Relaxed crystal structures

Y2FeS5 (I4/mmm), relaxed in r2SCAN+rVV10:
{"group": "I4/mmm", "cell": {"a": 3.546, "c": 24.214}, "sites": [["Y", "4e", 0, 0, 0.3411], ["Fe", "2a", 0, 0, 0], ["S", "2b", 0, 0, 0.5], ["S", "4e", 0, 0, 0.0962], ["S", "4e", 0, 0, 0.2099]]}

Y2FeS5 (P21), relaxed in r2SCAN+rVV10:
{"group": "P2_1", "cell": {"a": 5.43, "b": 5.48, "c": 10.513, "beta": 100.42}, "sites": [["Fe", "2a", 0.751, 0, -0.0012], ["S", "2a", 0.3906, 0.1219, 0.045], ["S", "2a", 0.8864, 0.3794, 0.0436], ["S", "2a", 0.9093, 0.9801, 0.2282], ["S", "2a", 0.405, 0.5306, 0.2281], ["Y", "2a", 0.438, 0.0067, 0.3086], ["Y", "2a", 0.9403, 0.4965, 0.3063], ["S", "2a", 0.2484, 0.2447, 0.4989]]}

Y2FeS5 (P21/c), relaxed in r2SCAN+rVV10:
{"group": "P2_1/a", "cell": {"a": 7.73, "b": 3.84, "c": 21.04, "beta": 90.01}, "sites": [["Y", "4e", 0.6282, 0.781, 0.0851], ["Y", "4e", 0.3686, 0.212, 0.291], ["Fe", "4e", 0.125, 0.25, 0.4995], ["S", "4e", 0.8749, 0.2585, 0.0493], ["S", "4e", 0.112, 0.1667, 0.1874], ["S", "4e", 0.8876, 0.836, 0.1896], ["S", "4e", 0.1247, 0.7368, 0.3301], ["S", "4e", 0.3749, 0.2499, 0.4412]]}

Y2S3 (P-4m2), relaxed in r2SCAN+rVV10:
{"group": "P-4m2", "cell": {"a": 3.807, "c": 7.655}, "sites": [["Y", "2g", 0, 0.5, 0.2639], ["S", "2g", 0, 0.5, 0.6373], ["S", "1a", 0, 0, 0]]}

Y2FeS5 (P21), relaxed in r2SCAN+rVV10:
{"group": "P2_1", "cell": {"a": 5.391, "b": 5.393, "c": 51.897, "beta": 92.08}, "sites": [["Fe", "2a", 0.7501, 0.001, 0], ["Fe", "2a", 0.2681, 0, 0.0519], ["Fe", "2a", 0.7678, 0.502, 0.0519], ["Fe", "2a", 0.7799, 0.0083, 0.1033], ["Fe", "2a", 0.2789, 0.4941, 0.1035], ["S", "2a", 0.3695, 0.1162, 0.012], ["S", "2a", 0.8695, 0.3858, 0.012], ["S", "2a", 0.3799, 0.6166, 0.0399], ["S", "2a", 0.88, 0.8853, 0.0399], ["S", "2a", 0.6576, 0.116, 0.0638], ["S", "2a", 0.1575, 0.3861, 0.0638], ["S", "2a", 0.1628, 0.881, 0.0925], ["S", "2a", 0.6623, 0.6218, 0.0924], ["S", "2a", 0.4064, 0.1133, 0.1142], ["S", "2a", 0.9039, 0.3898, 0.1142], ["S", "2a", 0.8859, 0.9818, 0.15], ["S", "2a", 0.381, 0.5317, 0.1498], ["Y", "2a", 0.3892, 0.0087, 0.1669], ["Y", "2a", 0.8902, 0.5004, 0.1666], ["S", "2a", 0.1466, 0.2486, 0.2049], ["S", "2a", 0.6469, 0.7468, 0.2051], ["Y", "2a", 0.9105, -0.0033, 0.2442], ["Y", "2a", 0.4112, 0.498, 0.2443], ["S", "2a", 0.4156, -0.0022, 0.2585], ["S", "2a", 0.9161, 0.497, 0.2586], ["S", "2a", 0.9299, -0.0027, 0.2991], ["S", "2a", 0.4301, 0.4976, 0.2991], ["Y", "2a", 0.435, -0.0025, 0.3137], ["Y", "2a", 0.9351, 0.4974, 0.3137], ["S", "2a", 0.1986, 0.2474, 0.3525], ["S", "2a", 0.6986, 0.7476, 0.3525], ["Y", "2a", 0.9622, -0.0025, 0.3916], ["Y", "2a", 0.4622, 0.4975, 0.3916], ["S", "2a", 0.4672, -0.0025, 0.406], ["S", "2a", 0.9672, 0.4975, 0.406], ["S", "2a", 0.9814, -0.0025, 0.4465], ["S", "2a", 0.4814, 0.4975, 0.4465], ["Y", "2a", 0.4864, -0.0025, 0.4611], ["Y", "2a", 0.9864, 0.4975, 0.4611], ["S", "2a", 0.25, 0.2475, 0.5]]}

Y2FeS5 (Pnnm), relaxed in r2SCAN+rVV10:
{"group": "Pnnm", "cell": {"a": 7.593, "b": 10.772, "c": 7.575}, "sites": [["Y", "4g", 0.1039, 0.3273, 0], ["Y", "4g", 0.072, 0.3305, 0.5], ["Fe", "4e", 0, 0, 0.2043], ["S", "4f", 0, 0.5, 0.2324], ["S", "4g", 0.2005, 0.0697, 0], ["S", "4g", 0.129, 0.0401, 0.5], ["S", "8h", 0.1363, 0.7949, 0.235]]}

Y2FeS5 (P21/c), relaxed in r2SCAN+rVV10:
{"group": "P2_1/a", "cell": {"a": 7.855, "b": 3.737, "c": 22.943, "beta": 90}, "sites": [["Y", "4e", 0.3725, 0.2198, 0.0953], ["Y", "4e", 0.1251, 0.7489, 0.2514], ["Fe", "4e", 0.375, 0.2499, 0.3966], ["S", "4e", 0.1124, 0.1642, -0.0009], ["S", "4e", 0.125, 0.7432, 0.1279], ["S", "4e", 0.3751, 0.2487, 0.22], ["S", "4e", 0.125, 0.2495, 0.3396], ["S", "4e", 0.375, 0.7499, 0.4453]]}

Y2FeS5 (P21), relaxed in r2SCAN+rVV10:
{"group": "P2_1", "cell": {"a": 5.461, "b": 5.389, "c": 51.657, "beta": 88.88}, "sites": [["Fe", "2a", 0.75, 0, 0], ["Fe", "2a", 0.3728, 0, 0.052], ["Fe", "2a", 0.8725, 0.5001, 0.0519], ["Fe", "2a", 1, 0.0076, 0.1036], ["Fe", "2a", 0.499, 0.4929, 0.1037], ["S", "2a", 0.3741, 0.1231, 0.0106], ["S", "2a", 0.8741, 0.3769, 0.0106], ["S", "2a", 0.7488, 0.8768, 0.0414], ["S", "2a", 0.2488, 0.6232, 0.0415], ["S", "2a", 0.9981, 0.1219, 0.0627], ["S", "2a", 0.4978, 0.3782, 0.0627], ["S", "2a", 0.3759, 0.8746, 0.0937], ["S", "2a", 0.8754, 0.6261, 0.0936], ["S", "2a", 0.6215, 0.1144, 0.1134], ["S", "2a", 0.1191, 0.3868, 0.1133], ["S", "2a", 0.0709, 0.9815, 0.1504], ["S", "2a", 0.5656, 0.5294, 0.1502], ["Y", "2a", 0.5668, 0.0079, 0.1668], ["Y", "2a", 0.0682, 0.498, 0.1665], ["S", "2a", 0.3041, 0.2472, 0.2049], ["S", "2a", 0.8044, 0.7455, 0.205], ["Y", "2a", 0.0469, -0.0047, 0.2443], ["Y", "2a", 0.5478, 0.4968, 0.2443], ["S", "2a", 0.5445, -0.0035, 0.2584], ["S", "2a", 0.045, 0.4956, 0.2584], ["S", "2a", 0.0372, -0.0041, 0.2991], ["S", "2a", 0.5374, 0.4962, 0.2991], ["Y", "2a", 0.5346, -0.0038, 0.3136], ["Y", "2a", 0.0346, 0.4961, 0.3136], ["S", "2a", 0.2774, 0.2461, 0.3525], ["S", "2a", 0.7774, 0.7462, 0.3525], ["Y", "2a", 0.0201, -0.0038, 0.3917], ["Y", "2a", 0.5201, 0.4962, 0.3916], ["S", "2a", 0.5174, -0.0038, 0.4059], ["S", "2a", 0.0174, 0.4961, 0.4059], ["S", "2a", 0.01, -0.0039, 0.4466], ["S", "2a", 0.51, 0.4961, 0.4466], ["Y", "2a", 0.5073, -0.0038, 0.461], ["Y", "2a", 0.0073, 0.4962, 0.461], ["S", "2a", 0.25, 0.2462, 0.5]]}

Y2FeS5 (P1), relaxed in r2SCAN+rVV10:
{"group": "P1", "cell": {"a": 5.453, "b": 5.397, "c": 52.8, "alpha": 89.95, "beta": 89.79, "gamma": 90.34}, "sites": [["Fe", "1a", 0.75, 0, 0], ["Fe", "1a", 0.2505, 0.5093, 0.0002], ["Fe", "1a", 0.3862, 0.0039, 0.051], ["Fe", "1a", 0.8867, 0.5043, 0.0509], ["Fe", "1a", 1.017, 0.0043, 0.1017], ["Fe", "1a", 0.517, 0.5042, 0.1017], ["Fe", "1a", 0.6578, 0.0065, 0.153], ["Fe", "1a", 0.152, 0.5017, 0.1531], ["Fe", "1a", 0.9293, 0.2648, 0.9351], ["Fe", "1a", 0.4268, 0.7648, 0.9396], ["S", "1a", 0.1312, 0.8906, 0.99], ["S", "1a", 0.6313, 0.6204, 0.9903], ["S", "1a", 0.3723, 0.1254, 0.0102], ["S", "1a", 0.874, 0.3821, 0.0099], ["S", "1a", 0.76, 0.882, 0.0404], ["S", "1a", 0.2598, 0.6269, 0.0404], ["S", "1a", 0.0113, 0.1274, 0.0611], ["S", "1a", 0.5111, 0.3815, 0.0611], ["S", "1a", 0.3913, 0.8805, 0.0914], ["S", "1a", 0.8917, 0.6272, 0.0914], ["S", "1a", 0.6404, 0.1271, 0.1119], ["S", "1a", 0.1422, 0.3823, 0.112], ["S", "1a", 1.0374, 0.8853, 0.1423], ["S", "1a", 0.531, 0.6214, 0.1428], ["S", "1a", 0.2745, 0.1227, 0.1633], ["S", "1a", 0.7696, 0.3861, 0.1633], ["S", "1a", 0.7513, 0.925, 0.1934], ["S", "1a", 0.1742, 0.596, 0.1934], ["Y", "1a", 0.952, 0.2695, 0.228], ["Y", "1a", 0.4565, 0.7697, 0.2315], ["Y", "1a", 0.9497, 0.2685, 0.3741], ["Y", "1a", 0.4497, 0.7684, 0.3739], ["Y", "1a", 0.9447, 0.267, 0.5181], ["Y", "1a", 0.4447, 0.767, 0.5181], ["Y", "1a", 0.9396, 0.2657, 0.662], ["Y", "1a", 0.4396, 0.7657, 0.662], ["Y", "1a", 0.9345, 0.2643, 0.806], ["Y", "1a", 0.4345, 0.7643, 0.8059], ["Y", "1a", 0.4523, 0.2692, 0.2971], ["Y", "1a", 0.9524, 0.7694, 0.2983], ["Y", "1a", 0.4474, 0.2678, 0.4418], ["Y", "1a", 0.9474, 0.7678, 0.4417], ["Y", "1a", 0.4423, 0.2664, 0.5857], ["Y", "1a", 0.9423, 0.7664, 0.5857], ["Y", "1a", 0.4372, 0.265, 0.7296], ["Y", "1a", 0.9372, 0.765, 0.7297], ["Y", "1a", 0.4324, 0.2638, 0.8737], ["Y", "1a", 0.9321, 0.7636, 0.8729], ["S", "1a", 0.4532, 0.2691, 0.2414], ["S", "1a", 0.9548, 0.7701, 0.2457], ["S", "1a", 0.4492, 0.2683, 0.3882], ["S", "1a", 0.9493, 0.7683, 0.3879], ["S", "1a", 0.4442, 0.2669, 0.5321], ["S", "1a", 0.9442, 0.7669, 0.5321], ["S", "1a", 0.4391, 0.2655, 0.6762], ["S", "1a", 0.9391, 0.7655, 0.6762], ["S", "1a", 0.434, 0.2642, 0.8204], ["S", "1a", 0.934, 0.7642, 0.8199], ["S", "1a", 0.9527, 0.2696, 0.2829], ["S", "1a", 0.4531, 0.7692, 0.2846], ["S", "1a", 0.9478, 0.2679, 0.4278], ["S", "1a", 0.4479, 0.7679, 0.4277], ["S", "1a", 0.9428, 0.2665, 0.5719], ["S", "1a", 0.4428, 0.7665, 0.5719], ["S", "1a", 0.9377, 0.2652, 0.716], ["S", "1a", 0.4377, 0.7652, 0.716], ["S", "1a", 0.9326, 0.2638, 0.8606], ["S", "1a", 0.4326, 0.7639, 0.8601], ["S", "1a", 0.6993, 0.5137, 0.3359], ["S", "1a", 0.2029, 0.024, 0.3359], ["S", "1a", 0.6961, 0.0171, 0.4799], ["S", "1a", 0.1959, 0.5177, 0.4799], ["S", "1a", 0.6909, 0.5161, 0.6241], ["S", "1a", 0.1909, 0.016, 0.6241], ["S", "1a", 0.6857, 0.0155, 0.7681], ["S", "1a", 0.186, 0.5138, 0.7681], ["S", "1a", 0.6807, 0.5279, 0.9123], ["S", "1a", 0.1805, -0.0002, 0.9122], ["S", "1a", 0.6638, 0.0589, 0.9581], ["S", "1a", 0.2065, 0.4532, 0.9578]]}

Y2FeS5 (P21/c), relaxed in r2SCAN+rVV10:
{"group": "P2_1/c", "cell": {"a": 3.844, "b": 15.17, "c": 11.069, "beta": 91.85}, "sites": [["Y", "4e", 0.221, 0.107, 0.2357], ["Y", "4e", 0.2631, 0.1279, 0.5867], ["Fe", "4e", 0.2657, 0.673, 0.5828], ["S", "4e", 0.2201, 0.5759, 0.7487], ["S", "4e", 0.2349, 0.7269, 0.3724], ["S", "4e", 0.2397, 0.248, 0.8849], ["S", "4e", 0.2594, 0.5682, 0.0884], ["S", "4e", 0.3992, 0.5558, 0.456]]}

Y2FeS5 (P21/c), relaxed in HSE06+D3:
{"group": "P2_1/c", "cell": {"a": 3.8, "b": 15.052, "c": 10.938, "beta": 92.04}, "sites": [["Y", "4e", 0.2175, 0.1063, 0.2358], ["Y", "4e", 0.2634, 0.1277, 0.5869], ["Fe", "4e", 0.2653, 0.6728, 0.5821], ["S", "4e", 0.2177, 0.5754, 0.7486], ["S", "4e", 0.2375, 0.7264, 0.3709], ["S", "4e", 0.239, 0.2508, 0.8859], ["S", "4e", 0.2597, 0.5672, 0.0881], ["S", "4e", 0.3998, 0.5551, 0.455]]}

Y2FeS5 (P-1), relaxed in HSE06+D3:
{"group": "P-1", "cell": {"a": 5.358, "b": 5.393, "c": 20.533, "alpha": 85.76, "beta": 89.88, "gamma": 89.81}, "sites": [["Y", "2i", 0.0002, 0.2254, 0.086], ["Y", "2i", 0.0001, 0.3349, 0.7204], ["Y", "2i", 0.4908, 0.8331, 0.7211], ["Y", "2i", 0.4986, 0.7262, 0.0861], ["Fe", "2i", 0.0055, 0.8, 0.5655], ["Fe", "2i", 0.4932, 0.3007, 0.565], ["S", "2i", 0.0011, 0.2643, 0.9495], ["S", "2i", 0.0301, 0.1585, 0.3195], ["S", "2i", 0.1102, 0.4101, 0.5887], ["S", "2i", 0.1221, 0.8156, 0.461], ["S", "2i", 0.2486, 0.9486, 0.1828], ["S", "2i", 0.25, 0.551, 0.8166], ["S", "2i", 0.379, 0.3154, 0.4606], ["S", "2i", 0.3874, 0.9126, 0.5888], ["S", "2i", 0.4829, 0.6533, 0.3191], ["S", "2i", 0.4997, 0.7641, 0.9495]]}
